Relaxed structures from a DFT study of interstitial N at the coincidence interface of B20 CoSi(001) with Ta-terminated WC-type TaN(0001)

They can include metastable forms and reference structures, such as a clean host or a free molecule. Learned potentials proposed many of the starting structures, and made any amorphous part.

A slab (Co80N64Si80Ta84), relaxed in r2SCAN with the first 74 atoms held:
308
Lattice="8.7644 0 0 -4.3822 17.5288 0 0 0 33.45" pbc="T T F"
N 7.292 2.448 13.733
N 1.429 2.474 13.706
N 4.379 2.505 13.719
N -0.018 4.941 13.67
N 2.913 4.954 13.697
N 5.825 4.983 13.695
N -1.473 7.415 13.727
N 1.437 7.44 13.696
N 0.001 9.927 13.716
N 5.828 0.007 13.765
N 4.38 7.473 13.751
N 2.921 9.933 13.775
N 5.842 9.959 13.778
N -1.463 12.439 13.833
N 1.44 12.474 13.785
N 0.008 15.025 13.794
N -1.473 17.503 13.765
N 4.363 17.49 13.776
N 4.381 12.469 13.867
N -2.93 14.991 13.857
N 2.909 14.967 13.851
Ta 2.89 1.722 15.095
Ta 7.297 4.138 15.067
Ta 2.886 6.648 15.109
Ta -1.422 9.074 15.103
Ta 0.023 1.628 15.238
Ta 1.437 4.118 15.25
Ta 4.364 4.226 15.189
Ta 0.008 6.552 15.202
Ta 2.894 11.606 15.223
Ta -1.439 14.159 15.224
Ta -0.01 16.723 15.237
Ta 2.881 16.682 15.194
Ta 5.803 1.726 15.277
Ta 5.821 6.644 15.283
Ta 1.441 9.048 15.258
Ta 4.381 9.159 15.267
Ta 0.008 11.543 15.253
Ta 1.414 14.095 15.29
Ta 5.857 11.592 15.386
Ta 4.412 14.145 15.418
Ta -2.922 16.674 15.365
Co 3.571 2.941 17.19
Co 7.95 3.071 17.195
Co 3.635 7.631 17.232
Co -0.873 7.708 17.216
Si 7.155 0.812 17.318
Si 2.756 5.24 17.264
Si 7.116 5.425 17.272
Si 2.671 0.666 17.35
Si 2.774 9.882 17.358
Si -1.777 9.964 17.398
Co 3.743 12.031 17.443
Co -0.918 12.128 17.419
Co -0.904 16.055 17.429
Co 3.705 16.214 17.409
Si 2.769 14.113 17.507
Si 1.381 12.011 17.594
Si -1.949 14.087 17.613
Si 1.373 16.198 17.593
Si 1.377 7.549 17.685
Si 1.378 2.992 17.815
Si 5.741 3.105 17.772
Co 0.522 5.383 17.993
Co 4.878 5.384 18.036
Si 5.742 7.591 17.963
Co 0.504 9.844 18.002
Co 4.888 0.867 18.053
Co 0.491 0.895 18.177
Co 0.541 14.1 18.211
Si -3.023 16.18 18.212
Co 4.858 9.792 18.264
Si 5.747 11.91 18.281
Co 4.791 14.097 18.467
Ta -0.011 1.605 6.521
Ta 2.911 1.606 6.519
Ta 5.832 1.606 6.52
Ta 1.45 4.12 6.5
Ta 4.372 4.12 6.501
Ta 7.293 4.12 6.5
Ta -0.01 6.638 6.503
Ta 2.912 6.638 6.505
Ta 5.832 6.639 6.506
Ta 1.452 9.15 6.526
Ta -1.471 9.15 6.527
Ta 4.373 9.15 6.531
Ta -0.01 16.633 6.549
Ta -0.009 11.65 6.553
Ta 2.914 11.65 6.557
Ta 5.833 11.65 6.559
Ta -1.471 14.141 6.567
Ta 1.452 14.141 6.565
Ta 4.373 14.141 6.571
Ta -2.932 16.632 6.553
Ta 2.912 16.632 6.551
N 1.449 2.449 7.983
N 4.372 2.449 7.983
N 7.293 2.448 7.983
N -0.011 4.961 7.968
N 2.911 4.962 7.969
N 5.832 4.963 7.97
N -1.471 7.473 7.981
N 1.451 7.473 7.98
N 4.373 7.474 7.984
N -0.009 9.979 8.008
N 2.914 9.98 8.012
N 5.833 9.98 8.014
N -1.471 12.477 8.037
N 1.453 12.477 8.035
N 4.374 12.478 8.041
N -2.932 14.971 8.042
N -0.01 14.971 8.037
N 2.914 14.971 8.04
N -1.472 17.47 8.013
N 1.451 17.47 8.013
N 4.372 17.469 8.015
Ta -0.011 1.618 9.41
Ta 2.91 1.619 9.406
Ta 5.832 1.619 9.409
Ta 1.45 4.126 9.386
Ta 4.371 4.127 9.386
Ta 7.293 4.126 9.384
Ta -0.01 6.635 9.389
Ta 2.912 6.636 9.391
Ta 5.832 6.636 9.394
Ta -1.47 9.142 9.415
Ta 1.452 9.142 9.416
Ta 4.373 9.143 9.423
Ta -0.009 11.644 9.446
Ta -2.932 16.642 9.449
Ta -0.01 16.644 9.441
Ta 2.912 16.643 9.445
Ta 2.914 11.645 9.453
Ta 5.834 11.645 9.458
Ta -1.471 14.144 9.464
Ta 1.452 14.144 9.46
Ta 4.374 14.143 9.473
N 7.291 2.449 10.849
N 1.445 2.458 10.848
N 4.374 2.459 10.848
N -0.008 4.959 10.83
N 2.909 4.96 10.833
N 5.829 4.967 10.833
N -1.474 7.462 10.847
N 1.449 7.468 10.844
N 4.375 7.471 10.854
N -0.005 9.97 10.874
N 2.915 9.971 10.885
N 5.831 9.977 10.888
N -1.473 12.474 10.918
N 1.454 12.477 10.909
N 4.378 12.478 10.93
N -2.933 14.976 10.931
N -0.009 14.978 10.913
N 2.916 14.972 10.923
N -1.475 17.476 10.885
N 1.45 17.483 10.885
N 4.374 17.475 10.892
Ta -0.015 1.62 12.31
Ta 2.909 1.627 12.287
Ta 5.83 1.63 12.315
Ta 1.448 4.129 12.283
Ta 4.371 4.137 12.278
Ta 7.288 4.126 12.259
Ta -0.012 6.624 12.279
Ta 2.912 6.63 12.274
Ta 5.829 6.634 12.3
Ta -1.472 9.127 12.297
Ta 1.456 9.131 12.315
Ta 4.377 9.137 12.333
Ta -0.007 11.636 12.345
Ta 2.91 16.648 12.345
Ta -0.01 16.66 12.341
Ta 2.917 11.637 12.357
Ta 5.835 11.64 12.387
Ta -1.467 14.144 12.375
Ta 1.453 14.145 12.37
Ta 4.375 14.142 12.411
Ta -2.934 16.648 12.371
Co 2.655 4.355 19.347
Co 7.029 4.378 19.32
Si 3.553 2.196 19.44
Si 7.913 2.224 19.434
Si 3.536 6.639 19.415
Si -0.827 6.656 19.397
Co -1.704 8.826 19.431
Co 2.613 8.777 19.383
Co 2.62 17.487 19.429
Si -0.799 11.052 19.536
Co -1.683 17.502 19.518
Si 3.515 11.03 19.579
Co 2.607 13.118 19.56
Si -0.813 15.353 19.627
Si 3.489 15.407 19.645
Co -1.706 13.166 19.662
Si 0.516 4.414 20.172
Si 4.904 4.425 20.191
Si 0.512 8.826 20.213
Si 0.514 0.044 20.34
Si 4.908 0.025 20.294
Co 1.412 2.172 20.326
Co 5.787 2.163 20.295
Co 1.397 6.551 20.293
Co 5.795 6.57 20.282
Si 4.909 8.811 20.307
Co 1.399 10.928 20.431
Si 0.519 13.183 20.38
Co 5.795 10.949 20.451
Si 4.9 13.186 20.494
Co -2.974 15.338 20.514
Co 1.39 15.307 20.485
Co 3.605 3.114 21.578
Co 7.965 3.116 21.563
Si 2.717 5.239 21.617
Si 7.095 5.245 21.608
Co -0.77 7.483 21.575
Co 3.586 7.476 21.584
Si 2.713 0.879 21.713
Si 7.08 0.878 21.692
Si -1.645 9.623 21.698
Si 2.711 9.599 21.706
Co -0.773 11.861 21.732
Co 3.564 11.853 21.724
Co -0.774 16.274 21.738
Co 3.573 16.283 21.722
Si -1.66 14.024 21.827
Si 2.702 14.009 21.801
Si 1.34 3.063 22.448
Si 5.729 3.062 22.448
Co 0.47 5.299 22.484
Co 4.854 5.293 22.498
Si 1.353 7.431 22.458
Si 5.73 7.419 22.457
Co 0.465 0.923 22.577
Co 4.856 0.923 22.577
Co 0.47 9.661 22.57
Co 4.855 9.66 22.58
Si 1.34 11.802 22.58
Si 5.734 11.803 22.588
Si -3.051 16.215 22.599
Si 1.338 16.216 22.586
Co 4.844 14.049 22.668
Co 0.472 14.061 22.673
Co 2.652 4.368 23.778
Co 7.042 4.376 23.773
Co -1.727 8.722 23.805
Co 2.654 8.729 23.837
Co 2.656 0.003 23.895
Co 7.042 0.004 23.874
Si 7.925 2.249 23.877
Si 3.553 2.257 23.878
Si -0.828 6.597 23.867
Si 3.549 6.599 23.868
Co -1.73 13.125 23.936
Co 2.64 13.11 23.914
Si -0.83 10.971 23.956
Si 3.54 10.958 23.96
Si -0.845 15.389 24.006
Si 3.534 15.375 23.969
Co 1.421 2.213 24.717
Co 5.802 2.226 24.709
Si 0.534 4.443 24.67
Si 4.92 4.438 24.674
Co 1.414 6.577 24.688
Co 5.797 6.577 24.689
Si 0.536 8.795 24.717
Si 4.919 8.788 24.721
Si 0.52 0.061 24.76
Si 4.914 0.066 24.765
Co 1.404 10.947 24.785
Co 5.803 10.922 24.764
Si 0.524 13.189 24.808
Si 4.901 13.164 24.789
Co -2.982 15.339 24.823
Co 1.415 15.348 24.785
Co 3.556 3.16 25.99
Co 7.949 3.16 25.967
Co -0.829 7.505 25.977
Co 3.556 7.495 25.986
Co -0.84 11.863 26.065
Co 3.543 11.861 26.058
Co -0.827 16.323 26.111
Co 3.529 16.279 26.052
Si 7.058 5.287 26.243
Si 7.09 0.925 26.251
Si 2.753 1.023 26.281
Si 2.673 5.296 26.257
Si -1.705 9.628 26.312
Si 2.68 9.624 26.29
Si 2.646 14.014 26.328
Si -1.728 14.009 26.382
Co 4.871 5.343 26.808
Co 0.483 5.355 26.803
Co 0.465 1.04 26.88
Co 4.952 1.007 26.865
Si 1.319 3.203 26.871
Si 5.718 3.178 26.869
Si 1.317 7.492 26.874
Si 5.701 7.485 26.878
Co 0.489 9.691 26.869
Co 4.871 9.671 26.878
Si 5.689 11.833 26.943
Si 1.309 11.88 26.941
Co 4.824 14.013 26.933
Co 0.47 14.097 26.918
Si -3.242 16.105 27.033
Si 1.337 16.28 26.959
N -2.303 17.458 27.492

A slab (Co80N64Si80Ta84, net moment 0.9 μB), relaxed in r2SCAN with the first 74 atoms held:
308
Lattice="8.7644 0 0 -4.3822 17.5288 0 0 0 33.45" pbc="T T F"
N 7.292 2.448 13.733
N 1.429 2.474 13.706
N 4.379 2.505 13.719
N -0.018 4.941 13.67
N 2.913 4.954 13.697
N 5.825 4.983 13.695
N -1.473 7.415 13.727
N 1.437 7.44 13.696
N 0.001 9.927 13.716
N 5.828 0.007 13.765
N 4.38 7.473 13.751
N 2.921 9.933 13.775
N 5.842 9.959 13.778
N -1.463 12.439 13.833
N 1.44 12.474 13.785
N 0.008 15.025 13.794
N -1.473 17.503 13.765
N 4.363 17.49 13.776
N 4.381 12.469 13.867
N -2.93 14.991 13.857
N 2.909 14.967 13.851
Ta 2.89 1.722 15.095
Ta 7.297 4.138 15.067
Ta 2.886 6.648 15.109
Ta -1.422 9.074 15.103
Ta 0.023 1.628 15.238
Ta 1.437 4.118 15.25
Ta 4.364 4.226 15.189
Ta 0.008 6.552 15.202
Ta 2.894 11.606 15.223
Ta -1.439 14.159 15.224
Ta -0.01 16.723 15.237
Ta 2.881 16.682 15.194
Ta 5.803 1.726 15.277
Ta 5.821 6.644 15.283
Ta 1.441 9.048 15.258
Ta 4.381 9.159 15.267
Ta 0.008 11.543 15.253
Ta 1.414 14.095 15.29
Ta 5.857 11.592 15.386
Ta 4.412 14.145 15.418
Ta -2.922 16.674 15.365
Co 3.571 2.941 17.19
Co 7.95 3.071 17.195
Co 3.635 7.631 17.232
Co -0.873 7.708 17.216
Si 7.155 0.812 17.318
Si 2.756 5.24 17.264
Si 7.116 5.425 17.272
Si 2.671 0.666 17.35
Si 2.774 9.882 17.358
Si -1.777 9.964 17.398
Co 3.743 12.031 17.443
Co -0.918 12.128 17.419
Co -0.904 16.055 17.429
Co 3.705 16.214 17.409
Si 2.769 14.113 17.507
Si 1.381 12.011 17.594
Si -1.949 14.087 17.613
Si 1.373 16.198 17.593
Si 1.377 7.549 17.685
Si 1.378 2.992 17.815
Si 5.741 3.105 17.772
Co 0.522 5.383 17.993
Co 4.878 5.384 18.036
Si 5.742 7.591 17.963
Co 0.504 9.844 18.002
Co 4.888 0.867 18.053
Co 0.491 0.895 18.177
Co 0.541 14.1 18.211
Si -3.023 16.18 18.212
Co 4.858 9.792 18.264
Si 5.747 11.91 18.281
Co 4.791 14.097 18.467
Ta -0.011 1.605 6.521
Ta 2.911 1.606 6.519
Ta 5.832 1.606 6.52
Ta 1.45 4.12 6.5
Ta 4.372 4.12 6.501
Ta 7.293 4.12 6.5
Ta -0.01 6.638 6.503
Ta 2.912 6.638 6.505
Ta 5.832 6.639 6.506
Ta 1.452 9.15 6.526
Ta -1.471 9.15 6.527
Ta 4.373 9.15 6.531
Ta -0.01 16.633 6.549
Ta -0.009 11.65 6.553
Ta 2.914 11.65 6.557
Ta 5.833 11.65 6.559
Ta -1.471 14.141 6.567
Ta 1.452 14.141 6.565
Ta 4.373 14.141 6.571
Ta -2.932 16.632 6.553
Ta 2.912 16.632 6.551
N 1.449 2.449 7.983
N 4.372 2.449 7.983
N 7.293 2.448 7.983
N -0.011 4.961 7.968
N 2.911 4.962 7.969
N 5.832 4.962 7.97
N -1.471 7.473 7.981
N 1.451 7.473 7.98
N 4.373 7.474 7.984
N -0.009 9.979 8.008
N 2.914 9.98 8.012
N 5.833 9.98 8.014
N -1.471 12.477 8.037
N 1.453 12.477 8.035
N 4.374 12.478 8.041
N -2.932 14.971 8.042
N -0.01 14.971 8.037
N 2.914 14.971 8.04
N -1.472 17.47 8.013
N 1.451 17.47 8.013
N 4.372 17.469 8.015
Ta -0.011 1.618 9.41
Ta 2.91 1.619 9.406
Ta 5.832 1.619 9.409
Ta 1.45 4.126 9.386
Ta 4.371 4.127 9.386
Ta 7.293 4.126 9.384
Ta -0.01 6.635 9.389
Ta 2.912 6.636 9.391
Ta 5.832 6.636 9.394
Ta -1.47 9.142 9.415
Ta 1.452 9.142 9.416
Ta 4.373 9.143 9.423
Ta -0.009 11.644 9.446
Ta -2.932 16.642 9.449
Ta -0.01 16.644 9.441
Ta 2.912 16.643 9.445
Ta 2.914 11.645 9.453
Ta 5.834 11.645 9.458
Ta -1.471 14.144 9.464
Ta 1.452 14.144 9.46
Ta 4.374 14.143 9.473
N 7.291 2.449 10.849
N 1.445 2.458 10.848
N 4.374 2.459 10.848
N -0.008 4.959 10.83
N 2.909 4.96 10.833
N 5.829 4.967 10.833
N -1.474 7.462 10.847
N 1.449 7.468 10.844
N 4.375 7.471 10.854
N -0.005 9.97 10.874
N 2.915 9.971 10.885
N 5.831 9.977 10.888
N -1.473 12.474 10.918
N 1.453 12.477 10.909
N 4.378 12.478 10.93
N -2.933 14.976 10.931
N -0.009 14.978 10.913
N 2.916 14.972 10.923
N -1.475 17.476 10.885
N 1.45 17.483 10.885
N 4.374 17.475 10.892
Ta -0.015 1.62 12.31
Ta 2.909 1.627 12.287
Ta 5.83 1.631 12.315
Ta 1.448 4.129 12.283
Ta 4.371 4.137 12.278
Ta 7.288 4.126 12.259
Ta -0.012 6.624 12.279
Ta 2.912 6.63 12.274
Ta 5.829 6.634 12.3
Ta -1.472 9.127 12.297
Ta 1.456 9.131 12.315
Ta 4.377 9.137 12.333
Ta -0.007 11.636 12.345
Ta 2.91 16.648 12.345
Ta -0.01 16.66 12.341
Ta 2.917 11.637 12.357
Ta 5.835 11.64 12.387
Ta -1.467 14.144 12.375
Ta 1.453 14.145 12.37
Ta 4.375 14.142 12.411
Ta -2.934 16.648 12.371
Co 2.654 4.356 19.349
Co 7.028 4.379 19.323
Si 3.553 2.199 19.442
Si 7.911 2.227 19.435
Si 3.535 6.636 19.418
Si -0.825 6.654 19.401
Co -1.703 8.824 19.432
Co 2.614 8.776 19.384
Co 2.619 17.489 19.429
Si -0.799 11.049 19.536
Co -1.686 17.506 19.517
Si 3.517 11.028 19.579
Co 2.608 13.115 19.558
Si -0.813 15.353 19.623
Si 3.489 15.408 19.64
Co -1.705 13.164 19.659
Si 0.517 4.417 20.177
Si 4.902 4.427 20.198
Si 0.513 8.822 20.217
Si 0.512 0.046 20.337
Si 4.906 0.029 20.293
Co 1.41 2.177 20.33
Co 5.784 2.168 20.298
Co 1.4 6.55 20.297
Co 5.796 6.569 20.285
Si 4.91 8.809 20.308
Co 1.401 10.925 20.43
Si 0.52 13.18 20.374
Co 5.796 10.947 20.451
Si 4.899 13.183 20.491
Co -2.974 15.338 20.506
Co 1.391 15.307 20.477
Co 3.6 3.119 21.585
Co 7.966 3.12 21.566
Si 2.713 5.239 21.633
Si 7.095 5.245 21.617
Co -0.772 7.479 21.579
Co 3.588 7.475 21.588
Si 2.713 0.885 21.71
Si 7.076 0.882 21.69
Si -1.644 9.62 21.701
Si 2.713 9.598 21.709
Co -0.768 11.861 21.729
Co 3.561 11.852 21.724
Co -0.776 16.274 21.73
Co 3.568 16.285 21.715
Si -1.66 14.022 21.816
Si 2.704 14.009 21.794
Si 1.342 3.065 22.466
Si 5.724 3.065 22.459
Co 0.47 5.296 22.503
Co 4.853 5.293 22.51
Si 1.354 7.429 22.464
Si 5.735 7.421 22.461
Co 0.462 0.925 22.568
Co 4.849 0.932 22.574
Co 0.474 9.661 22.57
Co 4.854 9.659 22.582
Si 1.344 11.802 22.578
Si 5.732 11.803 22.583
Si -3.056 16.218 22.579
Si 1.333 16.217 22.573
Co 0.476 14.059 22.664
Co 4.842 14.051 22.657
Co 2.652 4.372 23.817
Co 7.043 4.371 23.785
Co -1.722 8.728 23.814
Co 2.656 8.731 23.844
Co 2.649 0.003 23.872
Si 7.916 2.239 23.872
Si 3.541 2.254 23.912
Si -0.827 6.6 23.871
Si 3.558 6.611 23.869
Co -1.726 13.124 23.917
Co 2.64 13.125 23.914
Co 2.644 17.524 23.864
Si -0.828 10.973 23.955
Si 3.544 10.965 23.964
Si -0.848 15.382 23.973
Si 3.535 15.379 23.968
Si 0.51 0.049 24.738
Co 1.402 2.197 24.74
Co 5.793 2.213 24.705
Si 0.529 4.428 24.693
Si 4.92 4.43 24.697
Co 1.422 6.572 24.709
Co 5.805 6.585 24.7
Si 0.54 8.806 24.719
Si 4.927 8.801 24.726
Si 4.899 0.072 24.752
Co 5.802 10.941 24.764
Co 1.408 10.959 24.782
Si 0.525 13.188 24.798
Si 4.908 13.179 24.785
Co -2.98 15.347 24.784
Co 1.408 15.342 24.787
Co 7.917 3.127 25.972
Co 3.553 3.17 26.038
Co -0.811 7.513 25.977
Co 3.566 7.512 26.005
Co -0.835 11.88 26.061
Co 3.55 11.882 26.06
Co -0.839 16.288 26.052
Co 3.532 16.281 26.05
Si 7.093 5.276 26.217
Si 2.758 5.384 26.247
Si 2.644 0.888 26.335
Si 7.021 0.897 26.279
Si -1.701 9.64 26.3
Si 2.682 9.651 26.304
Si -1.704 14.042 26.326
Si 2.672 14.037 26.334
Co 0.465 5.392 26.845
Co 4.954 5.355 26.826
Co 0.434 0.883 26.877
Co 4.848 0.974 26.861
Si 5.72 3.127 26.893
Si 1.326 7.549 26.886
Si 5.724 7.522 26.887
Co 0.488 9.716 26.858
Co 4.876 9.701 26.874
Si 1.317 11.897 26.94
Si 5.692 11.875 26.936
Co 0.484 14.107 26.913
Co 4.869 14.093 26.906
Si -3.075 16.259 26.928
Si 1.297 16.293 26.936
Si 1.139 2.953 26.97
N 2.084 4.29 27.448

A slab (Co80N64Si80Ta84, net moment 0.2 μB), relaxed in r2SCAN with the first 74 atoms held:
308
Lattice="8.7644 0 0 -4.3822 17.5288 0 0 0 33.45" pbc="T T F"
N 7.292 2.448 13.733
N 1.429 2.474 13.706
N 4.379 2.505 13.719
N -0.018 4.941 13.67
N 2.913 4.954 13.697
N 5.825 4.983 13.695
N -1.473 7.415 13.727
N 1.437 7.44 13.696
N 0.001 9.927 13.716
N 5.828 0.007 13.765
N 4.38 7.473 13.751
N 2.921 9.933 13.775
N 5.842 9.959 13.778
N -1.463 12.439 13.833
N 1.44 12.474 13.785
N 0.008 15.025 13.794
N -1.473 17.503 13.765
N 4.363 17.49 13.776
N 4.381 12.469 13.867
N -2.93 14.991 13.857
N 2.909 14.967 13.851
Ta 2.89 1.722 15.095
Ta 7.297 4.138 15.067
Ta 2.886 6.648 15.109
Ta -1.422 9.074 15.103
Ta 0.023 1.628 15.238
Ta 1.437 4.118 15.25
Ta 4.364 4.226 15.189
Ta 0.008 6.552 15.202
Ta 2.894 11.606 15.223
Ta -1.439 14.159 15.224
Ta -0.01 16.723 15.237
Ta 2.881 16.682 15.194
Ta 5.803 1.726 15.277
Ta 5.821 6.644 15.283
Ta 1.441 9.048 15.258
Ta 4.381 9.159 15.267
Ta 0.008 11.543 15.253
Ta 1.414 14.095 15.29
Ta 5.857 11.592 15.386
Ta 4.412 14.145 15.418
Ta -2.922 16.674 15.365
Co 3.571 2.941 17.19
Co 7.95 3.071 17.195
Co 3.635 7.631 17.232
Co -0.873 7.708 17.216
Si 7.155 0.812 17.318
Si 2.756 5.24 17.264
Si 7.116 5.425 17.272
Si 2.671 0.666 17.35
Si 2.774 9.882 17.358
Si -1.777 9.964 17.398
Co 3.743 12.031 17.443
Co -0.918 12.128 17.419
Co -0.904 16.055 17.429
Co 3.705 16.214 17.409
Si 2.769 14.113 17.507
Si 1.381 12.011 17.594
Si -1.949 14.087 17.613
Si 1.373 16.198 17.593
Si 1.377 7.549 17.685
Si 1.378 2.992 17.815
Si 5.741 3.105 17.772
Co 0.522 5.383 17.993
Co 4.878 5.384 18.036
Si 5.742 7.591 17.963
Co 0.504 9.844 18.002
Co 4.888 0.867 18.053
Co 0.491 0.895 18.177
Co 0.541 14.1 18.211
Si -3.023 16.18 18.212
Co 4.858 9.792 18.264
Si 5.747 11.91 18.281
Co 4.791 14.097 18.467
Ta -0.011 1.605 6.521
Ta 2.911 1.606 6.519
Ta 5.832 1.606 6.52
Ta 1.45 4.12 6.5
Ta 4.372 4.12 6.501
Ta 7.293 4.12 6.5
Ta -0.01 6.638 6.503
Ta 2.912 6.638 6.505
Ta 5.832 6.639 6.506
Ta 1.452 9.15 6.526
Ta -1.471 9.15 6.527
Ta 4.373 9.15 6.531
Ta -0.01 16.633 6.549
Ta -0.009 11.65 6.553
Ta 2.914 11.65 6.557
Ta 5.833 11.65 6.559
Ta -1.471 14.141 6.567
Ta 1.452 14.141 6.565
Ta 4.373 14.141 6.571
Ta -2.932 16.632 6.553
Ta 2.912 16.632 6.551
N 1.449 2.449 7.983
N 4.372 2.449 7.983
N 7.293 2.448 7.983
N -0.011 4.961 7.968
N 2.911 4.962 7.969
N 5.832 4.963 7.97
N -1.471 7.473 7.981
N 1.451 7.473 7.98
N 4.373 7.474 7.984
N -0.009 9.979 8.008
N 2.914 9.98 8.012
N 5.833 9.98 8.014
N -1.471 12.477 8.037
N 1.453 12.477 8.035
N 4.374 12.478 8.041
N -2.932 14.971 8.042
N -0.01 14.971 8.037
N 2.914 14.971 8.04
N -1.472 17.47 8.013
N 1.451 17.47 8.013
N 4.372 17.469 8.015
Ta -0.011 1.618 9.41
Ta 2.91 1.619 9.406
Ta 5.832 1.619 9.409
Ta 1.45 4.126 9.386
Ta 4.371 4.127 9.386
Ta 7.293 4.126 9.384
Ta -0.01 6.635 9.389
Ta 2.912 6.636 9.391
Ta 5.832 6.636 9.394
Ta -1.47 9.142 9.415
Ta 1.452 9.142 9.416
Ta 4.373 9.143 9.423
Ta -0.009 11.644 9.446
Ta -2.932 16.642 9.449
Ta -0.01 16.644 9.441
Ta 2.912 16.643 9.445
Ta 2.914 11.645 9.453
Ta 5.834 11.645 9.458
Ta -1.471 14.144 9.464
Ta 1.452 14.144 9.46
Ta 4.374 14.143 9.473
N 7.291 2.449 10.849
N 1.445 2.458 10.848
N 4.374 2.459 10.848
N -0.008 4.959 10.83
N 2.909 4.96 10.833
N 5.829 4.967 10.833
N -1.474 7.462 10.847
N 1.449 7.468 10.844
N 4.375 7.471 10.854
N -0.005 9.97 10.874
N 2.915 9.971 10.885
N 5.831 9.977 10.888
N -1.473 12.474 10.918
N 1.453 12.477 10.909
N 4.378 12.478 10.93
N -2.933 14.976 10.931
N -0.009 14.978 10.913
N 2.916 14.972 10.923
N -1.475 17.475 10.885
N 1.45 17.483 10.885
N 4.374 17.475 10.892
Ta -0.015 1.62 12.31
Ta 2.909 1.627 12.287
Ta 5.83 1.63 12.315
Ta 1.448 4.129 12.283
Ta 4.371 4.137 12.278
Ta 7.288 4.126 12.259
Ta -0.012 6.624 12.279
Ta 2.912 6.63 12.274
Ta 5.829 6.634 12.3
Ta -1.472 9.128 12.297
Ta 1.456 9.131 12.315
Ta 4.377 9.137 12.333
Ta -0.007 11.636 12.345
Ta 2.91 16.648 12.345
Ta -0.01 16.66 12.341
Ta 2.917 11.637 12.357
Ta 5.835 11.64 12.387
Ta -1.467 14.144 12.375
Ta 1.453 14.145 12.37
Ta 4.375 14.142 12.411
Ta -2.934 16.648 12.371
Co 2.652 4.36 19.348
Co 7.027 4.38 19.321
Si 3.552 2.199 19.437
Si 7.912 2.227 19.432
Si 3.534 6.64 19.415
Si -0.829 6.657 19.397
Co -1.705 8.828 19.435
Co 2.613 8.777 19.386
Co 2.622 17.487 19.427
Si -0.798 11.051 19.541
Co -1.682 17.502 19.516
Si 3.517 11.028 19.582
Co 2.608 13.116 19.561
Si -0.814 15.349 19.622
Si 3.492 15.406 19.643
Co -1.705 13.163 19.661
Si 0.512 4.417 20.173
Si 4.903 4.428 20.193
Si 0.512 8.83 20.214
Si 0.514 0.045 20.336
Si 4.91 0.028 20.287
Co 1.41 2.178 20.323
Co 5.786 2.165 20.294
Co 1.39 6.55 20.3
Co 5.796 6.573 20.285
Si 4.909 8.814 20.311
Co 1.404 10.927 20.438
Si 0.519 13.178 20.384
Co 5.79 10.949 20.458
Si 4.903 13.182 20.494
Co -2.971 15.337 20.509
Co 1.391 15.306 20.48
Co 3.605 3.117 21.575
Co 7.962 3.121 21.562
Si 2.714 5.24 21.618
Si 7.093 5.248 21.615
Co -0.764 7.489 21.58
Co 3.587 7.479 21.584
Si 2.715 0.881 21.699
Si 7.081 0.88 21.687
Si -1.642 9.63 21.7
Si 2.714 9.601 21.718
Co 3.575 11.849 21.731
Co -0.772 11.852 21.742
Co -0.762 16.273 21.726
Co 3.573 16.281 21.72
Si -1.659 14.015 21.823
Si 2.708 14.007 21.799
Si 1.335 3.064 22.444
Si 5.728 3.062 22.45
Co 0.464 5.31 22.495
Co 4.85 5.291 22.5
Si 1.352 7.434 22.468
Si 5.726 7.415 22.463
Co 0.464 0.925 22.562
Co 4.855 0.924 22.567
Co 0.466 9.656 22.581
Co 4.861 9.668 22.607
Si 1.348 11.804 22.585
Si 5.745 11.796 22.611
Co 0.478 14.067 22.65
Si -3.054 16.215 22.584
Si 1.344 16.218 22.581
Co 4.851 14.052 22.661
Co 2.645 4.363 23.772
Co 7.04 4.375 23.779
Co -1.726 8.716 23.79
Co 2.655 8.722 23.838
Co 7.044 0.009 23.868
Si 3.542 2.245 23.875
Si 7.925 2.25 23.88
Si -0.826 6.608 23.91
Si 3.543 6.596 23.862
Co -1.732 13.131 23.933
Co 2.661 13.133 23.911
Co -1.723 17.525 23.855
Si -0.836 10.963 23.988
Si 3.561 10.969 23.98
Si -0.835 15.38 23.982
Si 3.543 15.382 23.978
Si 0.525 0.068 24.744
Si 4.912 0.067 24.744
Co 1.409 2.213 24.703
Co 5.794 2.213 24.704
Si 0.526 4.433 24.676
Si 4.912 4.423 24.671
Co 1.403 6.574 24.696
Co 5.801 6.563 24.697
Si 0.528 8.801 24.73
Si 4.938 8.772 24.745
Co 5.816 10.907 24.846
Co 1.426 10.956 24.776
Si 0.55 13.204 24.781
Si 4.906 13.189 24.789
Co -2.972 15.358 24.799
Co 1.417 15.369 24.794
Co 3.543 3.14 25.969
Co 7.927 3.152 25.979
Co 3.538 7.458 25.973
Co -0.775 11.927 26.044
Co -0.865 7.575 26.059
Co 3.583 11.885 26.068
Co -0.829 16.309 26.056
Co 3.557 16.305 26.057
Si 2.66 5.263 26.243
Si 2.695 9.599 26.216
Si 2.676 0.929 26.28
Si 7.059 0.929 26.282
Si 7.044 5.287 26.27
Si 2.704 14.048 26.319
Si -1.686 14.06 26.342
Si -1.68 9.767 26.719
Co 0.473 5.34 26.811
Co 4.851 5.298 26.807
Co 0.49 0.988 26.856
Co 4.871 0.985 26.854
Si 1.304 3.149 26.864
Si 5.689 3.138 26.865
Si 5.665 7.422 26.885
Si 1.314 7.483 26.878
Co 4.791 9.591 26.916
Co 0.553 9.712 26.863
Si 1.359 11.921 26.924
Co 0.512 14.128 26.901
Co 4.887 14.119 26.923
Si -3.066 16.311 26.936
Si 1.316 16.313 26.937
Si 5.707 11.942 27.021
N 6.087 10.534 27.977
